Relaxed structures: HfSe2 on Mo0.25W0.75Te2

In the stack, the two sheets are strained by up to about 3% to share a cell.

The stack (Hf13Mo4Se26Te32W12), relaxed in r2SCAN+rVV10:
87
Lattice="13.8543 0 0 -6.9271 11.9981 0 0 0 24.3578" pbc="T T F"
Te -0.001 1.997 6.966
Te 3.463 2.001 6.97
Te 6.927 1.996 6.968
Te 10.39 2 6.97
Te -1.735 5.002 6.968
Te 1.734 5.001 6.968
Te 5.192 5.001 6.968
Te 8.663 5.001 6.968
Te -3.462 7.995 6.967
Te 0 7.999 6.972
Te 3.463 7.994 6.967
Te 6.928 7.998 6.968
Te -5.198 11.001 6.964
Te -1.728 11 6.967
Te 1.728 10.999 6.967
Te 5.197 10.999 6.964
Mo 6.928 0.001 8.799
Mo 13.853 0 8.791
W -1.731 3.002 8.798
W 1.726 3.002 8.797
W 5.199 3.002 8.799
W 8.655 3.002 8.8
Mo -3.463 6 8.799
W -0.001 5.996 8.801
Mo 3.464 5.997 8.8
W 6.928 5.994 8.798
W -5.19 9.002 8.793
W -1.733 9.003 8.799
W 1.736 8.999 8.799
W 5.193 8.998 8.794
W -3.463 11.997 8.795
W 3.462 11.993 8.796
Te -0.006 1.994 10.624
Te 3.459 2.002 10.626
Te 6.926 1.997 10.634
Te 10.389 1.996 10.627
Te -1.737 5.002 10.635
Te 1.732 5 10.635
Te 5.194 5.001 10.633
Te 8.665 5.003 10.633
Te -3.461 8.001 10.628
Te 0.001 8 10.634
Te 3.468 7.991 10.63
Te 6.933 8 10.618
Te -5.2 11.004 10.616
Te -1.73 11.004 10.63
Te 1.73 10.996 10.632
Te 5.199 10.995 10.618
Se 8.302 0.481 14.279
Se 4.577 1.398 14.282
Se 0.849 2.326 14.286
Se 10.97 3.25 14.281
Se 7.235 4.168 14.278
Se 3.507 5.094 14.279
Se -0.221 6.015 14.275
Se -3.955 6.933 14.283
Se 6.166 7.86 14.288
Se 2.437 8.788 14.279
Se -1.289 9.702 14.279
Se -5.017 10.626 14.292
Se 5.105 11.557 14.291
Hf 0.31 0.17 15.802
Hf 10.434 1.093 15.802
Hf 6.705 2.016 15.802
Hf 2.974 2.939 15.801
Hf -0.756 3.863 15.801
Hf 9.369 4.785 15.802
Hf 5.638 5.707 15.802
Hf 1.908 6.63 15.799
Hf -1.821 7.553 15.8
Hf 8.304 8.476 15.802
Hf 4.572 9.399 15.802
Hf 0.843 10.322 15.801
Hf -2.886 11.245 15.802
Se 2.442 0.786 17.32
Se 12.566 1.709 17.319
Se 8.836 2.632 17.319
Se 5.105 3.554 17.32
Se 1.377 4.479 17.32
Se -2.353 5.399 17.32
Se 7.769 6.322 17.32
Se 4.038 7.247 17.32
Se 0.31 8.168 17.319
Se -3.419 9.09 17.32
Se 6.704 10.015 17.319
Se 2.972 10.937 17.319
Se -0.755 11.859 17.32
